Relaxed structures: Fm-3m ErAs(100) on Pm-3m SrTiO3(100)

1 cell of ErAs(100) on 1 of SrTiO3(100), with [01-1] along [010]; the film is strained by −3.8% and −3.8% in the plane and +1.0% along its normal. The learned potential PET-MAD placed the film on the substrate, for up to three pairs of terminations. DFT then relaxed up to 6 Å on each side of the interface, with the rest of the substrate held and the rest of the film rigid, and the same atoms of each slab alone.

The interface (5 As, 5 Er, 15 O, 5 Sr and 5 Ti atoms), relaxed in r2SCAN+rVV10:
35
Lattice="3.902 0 0 0 3.902 0 0 0 46.08" pbc="T T F"
O 1.948 1.948 7.134
Sr 0.004 0.002 7.343
Ti 1.952 1.952 9.035
O 3.901 1.949 9.08
O 1.95 3.9 9.079
O 1.95 1.949 11.046
Sr 0.002 0.001 11.088
O 1.951 0 12.981
O 0 1.951 12.981
Ti 1.951 1.951 12.981
Sr 0 0 14.932
O 1.951 1.951 14.932
O 1.951 0 16.883
O 0 1.951 16.883
Ti 1.951 1.951 16.883
Sr 0 0 18.834
O 1.951 1.951 18.834
O 1.952 0 20.793
O 0.001 1.951 20.793
Ti 1.949 1.952 20.78
Sr 3.9 0 22.677
O 1.952 1.951 22.744
O 1.954 0.001 24.747
O 0.001 1.953 24.747
Ti 1.95 1.951 24.714
Er 3.9 3.901 26.5
As 1.95 1.951 27.276
As 0 0.001 29.982
Er 1.951 1.952 30.062
Er 0 0.001 32.927
As 1.951 1.952 32.927
As 3.9 0.002 35.839
Er 1.95 1.953 35.873
Er 3.901 0.005 38.696
As 1.95 1.955 38.873

The strained slab of Fm-3m ErAs(100) alone (5 As and 5 Er atoms), relaxed in r2SCAN+rVV10:
10
Lattice="3.902 0 0 0 3.902 0 0 0 25.6" pbc="T T F"
As 1.95 1.952 6.931
Er 3.901 0.001 7.109
As 3.901 0.001 9.925
Er 1.95 1.952 9.89
Er 3.901 0.001 12.802
As 1.95 1.952 12.802
As 3.899 0.003 15.714
Er 1.949 1.954 15.748
Er 3.9 0.005 18.571
As 1.949 1.956 18.748

The interface (5 As, 5 Er, 15 O, 5 Sr and 5 Ti atoms), relaxed in r2SCAN+rVV10:
35
Lattice="3.902 0 0 0 3.902 0 0 0 46.08" pbc="T T F"
O 1.989 0.035 7.064
O 0.046 1.979 7.07
Ti 1.89 1.905 7.158
Sr 3.867 3.886 8.898
O 1.97 1.957 8.999
O 1.979 0.001 10.95
O 0.022 1.952 10.949
Ti 1.908 1.948 10.966
Sr 0 0 12.888
O 1.951 1.951 12.888
O 1.951 0 14.839
O 0 1.951 14.839
Ti 1.951 1.951 14.839
Sr 0 0 16.79
O 1.951 1.951 16.79
O 1.951 0 18.741
O 0 1.951 18.741
Ti 1.951 1.951 18.741
Sr 3.901 0 20.648
O 1.952 1.951 20.693
O 1.952 0 22.627
O 0.001 1.951 22.627
Ti 1.949 1.952 22.665
Sr 3.901 0.001 24.331
O 1.952 1.951 24.661
Er 1.952 1.952 26.998
As 0.001 0.001 27.244
Er 0.002 0.001 30.086
As 1.953 1.952 30.05
As 0.003 0.001 32.965
Er 1.954 1.952 32.965
Er 0.002 0.002 35.91
As 1.952 1.954 35.877
Er 1.952 1.956 38.734
As 0.002 0.004 38.911
